Relaxed structures from a DFT study of an adlayer of Cp on Mo(111)

They can include metastable forms and reference structures, such as a clean host or a free molecule. Learned potentials proposed many of the starting structures, and made any amorphous part.

A slab (C5H5Mo84), relaxed in rev-vdW-DF2 with the first 42 atoms held:
94
Lattice="11.7814 0 0 -5.8907 10.203 0 0 0 27.5" pbc="T T F"
Mo 9.257 0.486 6
Mo 1.683 1.943 6
Mo 5.891 3.401 6
Mo -1.683 4.859 6
Mo 2.525 6.316 6
Mo 6.732 7.774 6
Mo -0.841 9.231 6
Mo 6.732 0.972 6.909
Mo -0.841 2.429 6.909
Mo 3.366 3.887 6.909
Mo 7.574 5.344 6.909
Mo 0 6.802 6.909
Mo 4.208 8.26 6.909
Mo -3.366 9.717 6.909
Mo 0 0 7.818
Mo 4.208 1.458 7.818
Mo 8.415 2.915 7.818
Mo 0.842 4.373 7.818
Mo 5.049 5.83 7.818
Mo -2.525 7.288 7.818
Mo 1.683 8.745 7.818
Mo 9.257 0.486 8.727
Mo 1.683 1.943 8.727
Mo 5.891 3.401 8.727
Mo -1.683 4.859 8.727
Mo 2.525 6.316 8.727
Mo 6.732 7.774 8.727
Mo -0.841 9.231 8.727
Mo 6.732 0.972 9.636
Mo -0.841 2.429 9.636
Mo 3.366 3.887 9.636
Mo 7.574 5.344 9.636
Mo 0 6.802 9.636
Mo 4.208 8.26 9.636
Mo -3.366 9.717 9.636
Mo 0 0 10.545
Mo 4.208 1.458 10.545
Mo 8.415 2.915 10.545
Mo 0.842 4.373 10.545
Mo 5.049 5.83 10.545
Mo -2.525 7.288 10.545
Mo 1.683 8.745 10.545
Mo 9.257 0.483 11.466
Mo 1.683 1.946 11.463
Mo 5.888 3.401 11.466
Mo -1.684 4.858 11.472
Mo 2.521 6.317 11.462
Mo 6.734 7.775 11.466
Mo -0.841 9.231 11.469
Mo 6.729 0.969 12.354
Mo -0.85 2.431 12.394
Mo 3.362 3.877 12.388
Mo 7.577 5.337 12.398
Mo 0.003 6.803 12.4
Mo 4.205 8.254 12.389
Mo -3.36 9.718 12.397
Mo 4.227 1.451 13.302
Mo 8.383 2.881 13.28
Mo 0.83 4.371 13.294
Mo 5.04 5.835 13.292
Mo -2.531 7.281 13.302
Mo 1.67 8.765 13.301
Mo -5.889 10.2 13.293
Mo 9.257 0.494 14.216
Mo 5.892 3.411 14.217
Mo 1.678 1.946 14.264
Mo -1.716 4.825 14.284
Mo 2.518 6.311 14.266
Mo 6.727 7.773 14.277
Mo -0.844 9.231 14.268
Mo -0.856 2.42 15.028
Mo 3.372 3.866 15.018
Mo 7.559 5.335 15.034
Mo 0.001 6.806 15.027
Mo 4.187 8.275 15.021
Mo -3.358 9.732 15.031
Mo 6.711 0.949 15.108
Mo 0.841 4.369 15.74
Mo 5.009 5.851 15.738
Mo -2.527 7.284 15.741
Mo -5.875 10.198 15.741
Mo 4.152 1.476 15.804
Mo 1.703 8.689 15.8
Mo 8.425 2.943 15.861
C 7.219 0.396 17.306
C 6.087 1.365 17.305
H 5.106 1.016 17.731
H 1.134 9.574 17.726
C 8.391 1.136 17.761
C 6.642 2.639 17.756
H 9.359 0.686 17.967
H 6.05 3.527 17.959
C 8.009 2.461 18.085
H 8.654 3.215 18.546

A slab (C5H5Mo84), relaxed in rev-vdW-DF2 with the first 42 atoms held:
94
Lattice="11.7814 0 0 -5.8907 10.203 0 0 0 27.5" pbc="T T F"
Mo 9.257 0.486 6
Mo 1.683 1.943 6
Mo 5.891 3.401 6
Mo -1.683 4.859 6
Mo 2.525 6.316 6
Mo 6.732 7.774 6
Mo -0.841 9.231 6
Mo 6.732 0.972 6.909
Mo -0.841 2.429 6.909
Mo 3.366 3.887 6.909
Mo 7.574 5.344 6.909
Mo 0 6.802 6.909
Mo 4.208 8.26 6.909
Mo -3.366 9.717 6.909
Mo 0 0 7.818
Mo 4.208 1.458 7.818
Mo 8.415 2.915 7.818
Mo 0.842 4.373 7.818
Mo 5.049 5.83 7.818
Mo -2.525 7.288 7.818
Mo 1.683 8.745 7.818
Mo 9.257 0.486 8.727
Mo 1.683 1.943 8.727
Mo 5.891 3.401 8.727
Mo -1.683 4.859 8.727
Mo 2.525 6.316 8.727
Mo 6.732 7.774 8.727
Mo -0.841 9.231 8.727
Mo 6.732 0.972 9.636
Mo -0.841 2.429 9.636
Mo 3.366 3.887 9.636
Mo 7.574 5.344 9.636
Mo 0 6.802 9.636
Mo 4.208 8.26 9.636
Mo -3.366 9.717 9.636
Mo 0 0 10.545
Mo 4.208 1.458 10.545
Mo 8.415 2.915 10.545
Mo 0.842 4.373 10.545
Mo 5.049 5.83 10.545
Mo -2.525 7.288 10.545
Mo 1.683 8.745 10.545
Mo 9.257 0.485 11.466
Mo 1.686 1.945 11.466
Mo 5.891 3.402 11.468
Mo -1.685 4.86 11.464
Mo 2.525 6.316 11.469
Mo 6.733 7.773 11.468
Mo -0.841 9.232 11.463
Mo 6.729 0.967 12.396
Mo -0.842 2.426 12.393
Mo 3.368 3.886 12.408
Mo 7.568 5.341 12.406
Mo 0 6.799 12.395
Mo 4.206 8.251 12.406
Mo -3.366 9.712 12.396
Mo 4.2 1.462 13.289
Mo 8.41 2.922 13.289
Mo 0.845 4.368 13.292
Mo 5.044 5.829 13.281
Mo -2.53 7.282 13.289
Mo 1.685 8.745 13.291
Mo 5.878 10.197 13.291
Mo 9.243 0.495 14.28
Mo 1.669 1.93 14.281
Mo 5.875 3.425 14.261
Mo -1.674 4.86 14.279
Mo 2.547 6.309 14.264
Mo 6.709 7.749 14.259
Mo -0.847 9.231 14.289
Mo 6.723 0.986 15.017
Mo -0.849 2.428 15.019
Mo 3.363 3.885 15.043
Mo 7.567 5.345 15.037
Mo 0.011 6.795 15.016
Mo 4.2 8.255 15.043
Mo -3.385 9.701 15.014
Mo -0.002 0.023 15.734
Mo 4.198 1.422 15.731
Mo 8.424 2.901 15.733
Mo 0.811 4.36 15.738
Mo -2.503 7.299 15.734
Mo 1.639 8.76 15.734
Mo 5.041 5.827 15.949
C 4.672 4.689 18.009
C 6.023 5.149 18.012
H 2.732 5.822 18.004
C 3.819 5.83 17.992
C 6.003 6.573 17.996
C 4.641 6.997 17.972
H 6.871 7.229 18.01
H 4.29 8.027 18.024
H 4.349 3.652 18.074
H 6.91 4.522 18.076

A slab (C5H5Mo84), relaxed in rev-vdW-DF2 with the first 42 atoms held:
94
Lattice="11.7814 0 0 -5.8907 10.203 0 0 0 27.5" pbc="T T F"
Mo 9.257 0.486 6
Mo 1.683 1.943 6
Mo 5.891 3.401 6
Mo -1.683 4.859 6
Mo 2.525 6.316 6
Mo 6.732 7.774 6
Mo -0.841 9.231 6
Mo 6.732 0.972 6.909
Mo -0.841 2.429 6.909
Mo 3.366 3.887 6.909
Mo 7.574 5.344 6.909
Mo 0 6.802 6.909
Mo 4.208 8.26 6.909
Mo -3.366 9.717 6.909
Mo 0 0 7.818
Mo 4.208 1.458 7.818
Mo 8.415 2.915 7.818
Mo 0.842 4.373 7.818
Mo 5.049 5.83 7.818
Mo -2.525 7.288 7.818
Mo 1.683 8.745 7.818
Mo 9.257 0.486 8.727
Mo 1.683 1.943 8.727
Mo 5.891 3.401 8.727
Mo -1.683 4.859 8.727
Mo 2.525 6.316 8.727
Mo 6.732 7.774 8.727
Mo -0.841 9.231 8.727
Mo 6.732 0.972 9.636
Mo -0.841 2.429 9.636
Mo 3.366 3.887 9.636
Mo 7.574 5.344 9.636
Mo 0 6.802 9.636
Mo 4.208 8.26 9.636
Mo -3.366 9.717 9.636
Mo 0 0 10.545
Mo 4.208 1.458 10.545
Mo 8.415 2.915 10.545
Mo 0.842 4.373 10.545
Mo 5.049 5.83 10.545
Mo -2.525 7.288 10.545
Mo 1.683 8.745 10.545
Mo 9.258 0.489 11.498
Mo 1.679 1.934 11.469
Mo 5.886 3.396 11.457
Mo -1.676 4.858 11.46
Mo 2.519 6.312 11.46
Mo 6.731 7.778 11.458
Mo -0.831 9.238 11.467
Mo 6.74 0.971 12.417
Mo -0.852 2.418 12.418
Mo 3.356 3.873 12.382
Mo 7.571 5.344 12.364
Mo -0.002 6.802 12.382
Mo 4.207 8.26 12.387
Mo -3.359 9.719 12.394
Mo 11.766 0.004 13.298
Mo 4.224 1.453 13.306
Mo 8.41 2.925 13.26
Mo 0.822 4.341 13.299
Mo 5.042 5.819 13.27
Mo -2.528 7.295 13.282
Mo 1.683 8.757 13.296
Mo 5.879 3.415 14.228
Mo -1.698 4.872 14.228
Mo 1.659 1.91 14.297
Mo 2.494 6.297 14.254
Mo 6.743 7.793 14.261
Mo -0.804 9.233 14.295
Mo 9.241 0.511 14.38
Mo 3.351 3.876 15.004
Mo 7.552 5.374 14.996
Mo -0.018 6.769 15.006
Mo 4.226 8.167 14.994
Mo -3.328 9.695 15.024
Mo 6.712 0.986 15.128
Mo -0.842 2.445 15.124
Mo 5.021 5.809 15.742
Mo -2.517 7.292 15.742
Mo 4.163 1.481 15.757
Mo 8.328 3.136 15.799
Mo 0.868 4.389 15.756
Mo 1.725 8.608 15.764
Mo 5.929 10.063 15.766
C 8.462 0.386 16.741
C 9.923 0.889 16.733
H 10.565 0.13 17.324
H 2.538 9.595 17.331
C 7.669 1.468 17.397
C 9.885 2.236 17.379
H 6.711 1.272 17.883
C 8.559 2.489 17.887
H -1.016 2.673 17.858
H 8.303 3.244 18.631

A slab (C5H5Mo84), relaxed in rev-vdW-DF2 with the first 42 atoms held:
94
Lattice="11.7814 0 0 -5.8907 10.203 0 0 0 27.5" pbc="T T F"
Mo 9.257 0.486 6
Mo 1.683 1.943 6
Mo 5.891 3.401 6
Mo -1.683 4.859 6
Mo 2.525 6.316 6
Mo 6.732 7.774 6
Mo -0.841 9.231 6
Mo 6.732 0.972 6.909
Mo -0.841 2.429 6.909
Mo 3.366 3.887 6.909
Mo 7.574 5.344 6.909
Mo 0 6.802 6.909
Mo 4.208 8.26 6.909
Mo -3.366 9.717 6.909
Mo 0 0 7.818
Mo 4.208 1.458 7.818
Mo 8.415 2.915 7.818
Mo 0.842 4.373 7.818
Mo 5.049 5.83 7.818
Mo -2.525 7.288 7.818
Mo 1.683 8.745 7.818
Mo 9.257 0.486 8.727
Mo 1.683 1.943 8.727
Mo 5.891 3.401 8.727
Mo -1.683 4.859 8.727
Mo 2.525 6.316 8.727
Mo 6.732 7.774 8.727
Mo -0.841 9.231 8.727
Mo 6.732 0.972 9.636
Mo -0.841 2.429 9.636
Mo 3.366 3.887 9.636
Mo 7.574 5.344 9.636
Mo 0 6.802 9.636
Mo 4.208 8.26 9.636
Mo -3.366 9.717 9.636
Mo 0 0 10.545
Mo 4.208 1.458 10.545
Mo 8.415 2.915 10.545
Mo 0.842 4.373 10.545
Mo 5.049 5.83 10.545
Mo -2.525 7.288 10.545
Mo 1.683 8.745 10.545
Mo 9.257 0.488 11.467
Mo 1.68 1.943 11.468
Mo 5.893 3.402 11.466
Mo -1.683 4.859 11.467
Mo 2.524 6.314 11.467
Mo 6.728 7.774 11.468
Mo -0.841 9.232 11.466
Mo 6.722 0.971 12.393
Mo -0.844 2.423 12.393
Mo 3.368 3.874 12.399
Mo 7.578 5.346 12.401
Mo -0.011 6.799 12.392
Mo 4.204 8.256 12.393
Mo -3.367 9.712 12.354
Mo 4.187 1.44 13.283
Mo 8.409 2.92 13.294
Mo 0.841 4.378 13.296
Mo 5.044 5.817 13.298
Mo -2.54 7.307 13.28
Mo 1.679 8.743 13.288
Mo -5.873 10.196 13.304
Mo 1.688 1.941 14.242
Mo 6.734 7.762 14.242
Mo -0.861 9.228 14.222
Mo 9.259 0.491 14.277
Mo 5.873 3.389 14.272
Mo -1.698 4.874 14.275
Mo 2.523 6.309 14.277
Mo 6.707 0.968 15.011
Mo -0.834 2.435 15.016
Mo 3.363 3.849 15.038
Mo 7.581 5.364 15.037
Mo -0.024 6.81 15.017
Mo 4.208 8.247 15.017
Mo -3.352 9.707 15.109
Mo 8.407 2.916 15.737
Mo 0.829 4.374 15.741
Mo 5.032 5.811 15.743
Mo 1.685 8.748 15.729
Mo 11.676 0.011 15.752
Mo 4.227 1.417 15.838
Mo -2.496 7.306 15.843
C -3.454 8.985 17.448
C 2.766 0.219 17.453
H 2.001 0.973 17.66
H -4.47 8.633 17.653
C 4.134 0.336 17.944
C -2.275 8.281 17.947
C -1.267 9.24 18.198
H 4.587 1.244 18.363
H -2.279 7.275 18.389
H -0.271 9.011 18.577

A slab (C5H5Mo84), relaxed in rev-vdW-DF2 with the first 42 atoms held:
94
Lattice="11.7814 0 0 -5.8907 10.203 0 0 0 27.5" pbc="T T F"
Mo 9.257 0.486 6
Mo 1.683 1.943 6
Mo 5.891 3.401 6
Mo -1.683 4.859 6
Mo 2.525 6.316 6
Mo 6.732 7.774 6
Mo -0.841 9.231 6
Mo 6.732 0.972 6.909
Mo -0.841 2.429 6.909
Mo 3.366 3.887 6.909
Mo 7.574 5.344 6.909
Mo 0 6.802 6.909
Mo 4.208 8.26 6.909
Mo -3.366 9.717 6.909
Mo 0 0 7.818
Mo 4.208 1.458 7.818
Mo 8.415 2.915 7.818
Mo 0.842 4.373 7.818
Mo 5.049 5.83 7.818
Mo -2.525 7.288 7.818
Mo 1.683 8.745 7.818
Mo 9.257 0.486 8.727
Mo 1.683 1.943 8.727
Mo 5.891 3.401 8.727
Mo -1.683 4.859 8.727
Mo 2.525 6.316 8.727
Mo 6.732 7.774 8.727
Mo -0.841 9.231 8.727
Mo 6.732 0.972 9.636
Mo -0.841 2.429 9.636
Mo 3.366 3.887 9.636
Mo 7.574 5.344 9.636
Mo 0 6.802 9.636
Mo 4.208 8.26 9.636
Mo -3.366 9.717 9.636
Mo 0 0 10.545
Mo 4.208 1.458 10.545
Mo 8.415 2.915 10.545
Mo 0.842 4.373 10.545
Mo 5.049 5.83 10.545
Mo -2.525 7.288 10.545
Mo 1.683 8.745 10.545
Mo 9.254 0.485 11.461
Mo 1.684 1.942 11.454
Mo 5.891 3.405 11.463
Mo -1.688 4.864 11.466
Mo 2.528 6.313 11.47
Mo 6.732 7.773 11.474
Mo -0.842 9.225 11.465
Mo 6.738 0.967 12.386
Mo -0.846 2.426 12.37
Mo 3.368 3.885 12.403
Mo 7.57 5.346 12.395
Mo -0.006 6.791 12.405
Mo 4.21 8.252 12.404
Mo -3.364 9.708 12.405
Mo 11.777 0.003 13.28
Mo 4.214 1.449 13.265
Mo 8.423 2.916 13.293
Mo 0.834 4.368 13.279
Mo 5.027 5.82 13.316
Mo -2.54 7.314 13.317
Mo 1.68 8.728 13.297
Mo 1.703 1.935 14.138
Mo 9.253 0.478 14.252
Mo 5.889 3.395 14.255
Mo -1.702 4.87 14.27
Mo 2.488 6.285 14.273
Mo 6.708 7.8 14.284
Mo -0.851 9.239 14.259
Mo 6.771 0.959 15.006
Mo -0.838 2.424 15.039
Mo 7.558 5.345 15.019
Mo -0.016 6.793 15.037
Mo 4.191 8.257 15.03
Mo 3.353 3.848 15.116
Mo -3.37 9.756 15.138
Mo 8.385 2.923 15.747
Mo 1.69 8.73 15.745
Mo 0.017 0.075 15.775
Mo 4.278 1.458 15.763
Mo 0.829 4.273 15.779
Mo 5.061 5.844 15.758
Mo -2.533 7.256 15.762
C 0.699 2.088 17.315
C 1.37 0.734 17.388
C 1.797 3.119 17.404
C 2.831 0.964 17.494
C 3.086 2.394 17.507
H -0.161 2.239 17.972
H 0.951 0.027 18.132
H 3.444 0.282 18.096
H 3.896 2.812 18.115
H 1.648 3.92 18.155

A slab (C10H10Mo84), relaxed in rev-vdW-DF2 with the first 42 atoms held:
104
Lattice="11.7814 0 0 -5.8907 10.203 0 0 0 27.5" pbc="T T F"
Mo 9.257 0.486 6
Mo 1.683 1.943 6
Mo 5.891 3.401 6
Mo -1.683 4.859 6
Mo 2.525 6.316 6
Mo 6.732 7.774 6
Mo -0.841 9.231 6
Mo 6.732 0.972 6.909
Mo -0.841 2.429 6.909
Mo 3.366 3.887 6.909
Mo 7.574 5.344 6.909
Mo 0 6.802 6.909
Mo 4.208 8.26 6.909
Mo -3.366 9.717 6.909
Mo 0 0 7.818
Mo 4.208 1.458 7.818
Mo 8.415 2.915 7.818
Mo 0.842 4.373 7.818
Mo 5.049 5.83 7.818
Mo -2.525 7.288 7.818
Mo 1.683 8.745 7.818
Mo 9.257 0.486 8.727
Mo 1.683 1.943 8.727
Mo 5.891 3.401 8.727
Mo -1.683 4.859 8.727
Mo 2.525 6.316 8.727
Mo 6.732 7.774 8.727
Mo -0.841 9.231 8.727
Mo 6.732 0.972 9.636
Mo -0.841 2.429 9.636
Mo 3.366 3.887 9.636
Mo 7.574 5.344 9.636
Mo 0 6.802 9.636
Mo 4.208 8.26 9.636
Mo -3.366 9.717 9.636
Mo 0 0 10.545
Mo 4.208 1.458 10.545
Mo 8.415 2.915 10.545
Mo 0.842 4.373 10.545
Mo 5.049 5.83 10.545
Mo -2.525 7.288 10.545
Mo 1.683 8.745 10.545
Mo 9.253 0.479 11.457
Mo 1.69 1.946 11.458
Mo 5.884 3.395 11.463
Mo -1.684 4.862 11.462
Mo 2.531 6.322 11.464
Mo 6.736 7.779 11.496
Mo -0.844 9.223 11.473
Mo 6.721 0.959 12.349
Mo -0.853 2.433 12.359
Mo 3.36 3.884 12.368
Mo 7.574 5.344 12.381
Mo 0.011 6.808 12.391
Mo 4.213 8.259 12.407
Mo -3.368 9.711 12.415
Mo -0.002 0.01 13.263
Mo 4.216 1.422 13.309
Mo 8.384 2.878 13.256
Mo 0.831 4.381 13.292
Mo 5.046 5.846 13.29
Mo -2.538 7.288 13.309
Mo 1.694 8.763 13.314
Mo 9.25 0.506 14.171
Mo 1.672 1.956 14.203
Mo 5.874 3.394 14.186
Mo -1.706 4.846 14.244
Mo 2.56 6.32 14.263
Mo 6.722 7.799 14.347
Mo -0.86 9.2 14.273
Mo -0.869 2.462 15.007
Mo 3.355 3.836 14.997
Mo 7.585 5.243 15.008
Mo 0.046 6.781 15.027
Mo 6.712 0.954 15.098
Mo 4.175 8.295 15.124
Mo -3.357 9.763 15.131
Mo 0.853 4.383 15.744
Mo 5.057 5.724 15.748
Mo -0.068 0.224 15.798
Mo 4.17 1.496 15.812
Mo -2.489 7.144 15.769
Mo 1.681 8.707 15.813
Mo 8.393 2.915 15.86
C 5.94 7.671 16.724
C -4.378 8.163 16.716
C 7.199 0.391 17.32
C 6.077 1.371 17.314
H 5.905 6.673 17.314
H -3.745 7.391 17.311
C 5.151 8.754 17.381
C -4.406 9.508 17.367
H 5.089 1.031 17.731
H 1.094 9.566 17.729
C 8.37 1.118 17.788
C 6.633 2.635 17.782
H 4.2 8.546 17.878
C 6.049 9.771 17.876
H -3.526 9.932 17.857
H 9.346 0.679 17.969
H 6.046 3.527 17.982
C 7.999 2.448 18.104
H 8.657 3.2 18.55
H -0.077 0.3 18.65

A slab (C10H10Mo84), relaxed in rev-vdW-DF2 with the first 42 atoms held:
104
Lattice="11.7814 0 0 -5.8907 10.203 0 0 0 27.5" pbc="T T F"
Mo 9.257 0.486 6
Mo 1.683 1.943 6
Mo 5.891 3.401 6
Mo -1.683 4.859 6
Mo 2.525 6.316 6
Mo 6.732 7.774 6
Mo -0.841 9.231 6
Mo 6.732 0.972 6.909
Mo -0.841 2.429 6.909
Mo 3.366 3.887 6.909
Mo 7.574 5.344 6.909
Mo 0 6.802 6.909
Mo 4.208 8.26 6.909
Mo -3.366 9.717 6.909
Mo 0 0 7.818
Mo 4.208 1.458 7.818
Mo 8.415 2.915 7.818
Mo 0.842 4.373 7.818
Mo 5.049 5.83 7.818
Mo -2.525 7.288 7.818
Mo 1.683 8.745 7.818
Mo 9.257 0.486 8.727
Mo 1.683 1.943 8.727
Mo 5.891 3.401 8.727
Mo -1.683 4.859 8.727
Mo 2.525 6.316 8.727
Mo 6.732 7.774 8.727
Mo -0.841 9.231 8.727
Mo 6.732 0.972 9.636
Mo -0.841 2.429 9.636
Mo 3.366 3.887 9.636
Mo 7.574 5.344 9.636
Mo 0 6.802 9.636
Mo 4.208 8.26 9.636
Mo -3.366 9.717 9.636
Mo 0 0 10.545
Mo 4.208 1.458 10.545
Mo 8.415 2.915 10.545
Mo 0.842 4.373 10.545
Mo 5.049 5.83 10.545
Mo -2.525 7.288 10.545
Mo 1.683 8.745 10.545
Mo 9.251 0.488 11.461
Mo 1.685 1.944 11.47
Mo 5.892 3.4 11.472
Mo -1.683 4.856 11.465
Mo 2.526 6.317 11.462
Mo 6.732 7.776 11.466
Mo -0.842 9.232 11.476
Mo 7.572 5.34 12.349
Mo 6.729 0.974 12.409
Mo -0.843 2.427 12.38
Mo 3.375 3.882 12.405
Mo -0.011 6.804 12.388
Mo 4.205 8.251 12.376
Mo -3.36 9.712 12.399
Mo -0.002 0.004 13.299
Mo 4.201 1.448 13.297
Mo 8.401 2.93 13.307
Mo 0.848 4.369 13.296
Mo 5.062 5.82 13.307
Mo -2.558 7.261 13.278
Mo 1.672 8.75 13.297
Mo 9.264 0.486 14.241
Mo 1.709 1.939 14.238
Mo 5.871 3.378 14.241
Mo -1.684 4.87 14.201
Mo 2.515 6.327 14.238
Mo 6.73 7.773 14.193
Mo -0.878 9.22 14.255
Mo 6.737 0.974 15.045
Mo -0.849 2.444 15.013
Mo 3.37 3.901 15.045
Mo -0.012 6.803 15.02
Mo 4.211 8.24 15.011
Mo 7.548 5.323 15.095
Mo -3.379 9.705 15.059
Mo 11.708 0.019 15.735
Mo 0.837 4.387 15.736
Mo 1.708 8.732 15.736
Mo 8.456 2.87 15.797
Mo 4.989 5.869 15.798
Mo -2.519 7.28 15.857
Mo 4.194 1.441 15.95
C 8.046 4.775 17.297
C 6.929 5.767 17.282
H 7.84 3.754 17.717
H 5.941 5.452 17.721
C 7.505 7.033 17.738
C -2.554 5.497 17.764
C 3.258 0.524 17.92
H -0.757 9.488 17.937
H -3.425 9.979 17.936
C 4.662 0.265 17.966
C 5.34 1.514 18.045
C 3.072 1.939 17.988
H 2.114 2.451 18
H -1.595 5.032 17.977
H 6.914 7.919 17.957
H 6.416 1.643 18.133
C 4.356 2.548 18.061
C -2.918 6.827 18.087
H 4.543 3.614 18.152
H -2.263 7.561 18.566

A slab (C10H10Mo84), relaxed in rev-vdW-DF2 with the first 42 atoms held:
104
Lattice="11.7814 0 0 -5.8907 10.203 0 0 0 27.5" pbc="T T F"
Mo 9.257 0.486 6
Mo 1.683 1.943 6
Mo 5.891 3.401 6
Mo -1.683 4.859 6
Mo 2.525 6.316 6
Mo 6.732 7.774 6
Mo -0.841 9.231 6
Mo 6.732 0.972 6.909
Mo -0.841 2.429 6.909
Mo 3.366 3.887 6.909
Mo 7.574 5.344 6.909
Mo 0 6.802 6.909
Mo 4.208 8.26 6.909
Mo -3.366 9.717 6.909
Mo 0 0 7.818
Mo 4.208 1.458 7.818
Mo 8.415 2.915 7.818
Mo 0.842 4.373 7.818
Mo 5.049 5.83 7.818
Mo -2.525 7.288 7.818
Mo 1.683 8.745 7.818
Mo 9.257 0.486 8.727
Mo 1.683 1.943 8.727
Mo 5.891 3.401 8.727
Mo -1.683 4.859 8.727
Mo 2.525 6.316 8.727
Mo 6.732 7.774 8.727
Mo -0.841 9.231 8.727
Mo 6.732 0.972 9.636
Mo -0.841 2.429 9.636
Mo 3.366 3.887 9.636
Mo 7.574 5.344 9.636
Mo 0 6.802 9.636
Mo 4.208 8.26 9.636
Mo -3.366 9.717 9.636
Mo 0 0 10.545
Mo 4.208 1.458 10.545
Mo 8.415 2.915 10.545
Mo 0.842 4.373 10.545
Mo 5.049 5.83 10.545
Mo -2.525 7.288 10.545
Mo 1.683 8.745 10.545
Mo 9.258 0.494 11.496
Mo 1.679 1.934 11.471
Mo 5.886 3.398 11.459
Mo -1.676 4.86 11.464
Mo 2.522 6.313 11.463
Mo 6.732 7.775 11.454
Mo -0.834 9.237 11.466
Mo 3.356 3.875 12.346
Mo 6.734 0.976 12.421
Mo -0.851 2.425 12.409
Mo 7.569 5.344 12.363
Mo -0.004 6.793 12.374
Mo 4.205 8.262 12.373
Mo -3.353 9.717 12.378
Mo 11.763 0.001 13.301
Mo 4.217 1.476 13.314
Mo 8.418 2.931 13.271
Mo 0.865 4.336 13.284
Mo 5.029 5.802 13.281
Mo -2.521 7.29 13.29
Mo 1.683 8.762 13.297
Mo 1.645 1.918 14.223
Mo 5.881 3.41 14.213
Mo -1.654 4.864 14.226
Mo 2.485 6.298 14.185
Mo 6.735 7.786 14.225
Mo -0.808 9.229 14.259
Mo 9.239 0.519 14.356
Mo 7.547 5.382 15.001
Mo -0.011 6.764 15.011
Mo 4.222 8.152 14.993
Mo -3.325 9.704 15.013
Mo 6.689 0.994 15.137
Mo -0.829 2.455 15.129
Mo 3.373 3.873 15.086
Mo -2.529 7.303 15.743
Mo 4.18 1.399 15.815
Mo 8.346 3.147 15.802
Mo 5.045 5.86 15.798
Mo 1.706 8.635 15.753
Mo 5.913 10.028 15.766
Mo 0.84 4.392 15.876
C 8.467 0.389 16.731
C 9.931 0.878 16.723
H 10.566 0.111 17.319
C 3.268 3.099 17.271
C 3.627 4.548 17.321
H 2.537 9.597 17.321
C 7.684 1.475 17.392
C 9.906 2.224 17.37
H 4.009 2.37 17.718
C 1.878 3.011 17.73
H 4.642 4.823 17.712
C 2.453 5.245 17.825
H 6.721 1.283 17.871
H 1.377 2.07 17.946
C 8.581 2.487 17.884
H -0.996 2.65 17.857
H 2.409 6.311 18.034
C 1.439 4.306 18.117
H 8.334 3.236 18.636
H 0.482 4.549 18.589

A slab (C10H10Mo84), relaxed in rev-vdW-DF2 with the first 42 atoms held:
104
Lattice="11.7814 0 0 -5.8907 10.203 0 0 0 27.5" pbc="T T F"
Mo 9.257 0.486 6
Mo 1.683 1.943 6
Mo 5.891 3.401 6
Mo -1.683 4.859 6
Mo 2.525 6.316 6
Mo 6.732 7.774 6
Mo -0.841 9.231 6
Mo 6.732 0.972 6.909
Mo -0.841 2.429 6.909
Mo 3.366 3.887 6.909
Mo 7.574 5.344 6.909
Mo 0 6.802 6.909
Mo 4.208 8.26 6.909
Mo -3.366 9.717 6.909
Mo 0 0 7.818
Mo 4.208 1.458 7.818
Mo 8.415 2.915 7.818
Mo 0.842 4.373 7.818
Mo 5.049 5.83 7.818
Mo -2.525 7.288 7.818
Mo 1.683 8.745 7.818
Mo 9.257 0.486 8.727
Mo 1.683 1.943 8.727
Mo 5.891 3.401 8.727
Mo -1.683 4.859 8.727
Mo 2.525 6.316 8.727
Mo 6.732 7.774 8.727
Mo -0.841 9.231 8.727
Mo 6.732 0.972 9.636
Mo -0.841 2.429 9.636
Mo 3.366 3.887 9.636
Mo 7.574 5.344 9.636
Mo 0 6.802 9.636
Mo 4.208 8.26 9.636
Mo -3.366 9.717 9.636
Mo 0 0 10.545
Mo 4.208 1.458 10.545
Mo 8.415 2.915 10.545
Mo 0.842 4.373 10.545
Mo 5.049 5.83 10.545
Mo -2.525 7.288 10.545
Mo 1.683 8.745 10.545
Mo 9.262 0.482 11.464
Mo 1.691 1.941 11.472
Mo 5.888 3.4 11.454
Mo -1.679 4.856 11.458
Mo 2.512 6.321 11.474
Mo 6.723 7.777 11.454
Mo -0.844 9.229 11.495
Mo -0.831 2.428 12.347
Mo 6.733 0.967 12.376
Mo 3.346 3.898 12.383
Mo 7.569 5.335 12.354
Mo -0.004 6.801 12.415
Mo 4.207 8.254 12.379
Mo -3.358 9.707 12.404
Mo 0.019 0.023 13.304
Mo 4.207 1.446 13.302
Mo 8.444 2.91 13.281
Mo 0.805 4.36 13.294
Mo 5.03 5.824 13.29
Mo -2.542 7.282 13.261
Mo 1.664 8.738 13.305
Mo 9.28 0.471 14.22
Mo 1.717 1.948 14.217
Mo 5.872 3.404 14.218
Mo -1.689 4.859 14.183
Mo 6.719 7.755 14.201
Mo 2.463 6.307 14.286
Mo -0.866 9.21 14.347
Mo 6.798 1.05 14.999
Mo 3.353 3.931 15.027
Mo 7.554 5.303 14.996
Mo 4.24 8.261 15.007
Mo -0.849 2.406 15.091
Mo -0.029 6.771 15.135
Mo -3.415 9.715 15.124
Mo 5.04 5.831 15.745
Mo 4.323 1.573 15.768
Mo 8.38 2.914 15.795
Mo -2.701 7.134 15.802
Mo 1.754 8.852 15.757
Mo 5.897 10.138 15.812
Mo 0.836 4.348 15.877
C -0.382 8.643 16.727
C -1.547 9.652 16.73
H 4.686 0.386 17.33
C -0.338 1.805 17.285
C -1.5 2.736 17.304
H 0.498 9.115 17.314
C -0.914 7.414 17.375
C -2.688 8.947 17.381
H 11.266 0.769 17.704
H 9.31 2.344 17.711
C 0.812 2.57 17.762
C -0.986 4.014 17.778
H -0.249 6.692 17.854
C -2.243 7.665 17.88
H -3.497 9.486 17.882
H 1.794 2.152 17.968
H -1.613 4.88 17.967
C 0.383 3.877 18.108
H 1.008 4.636 18.588
H -2.752 7.084 18.649
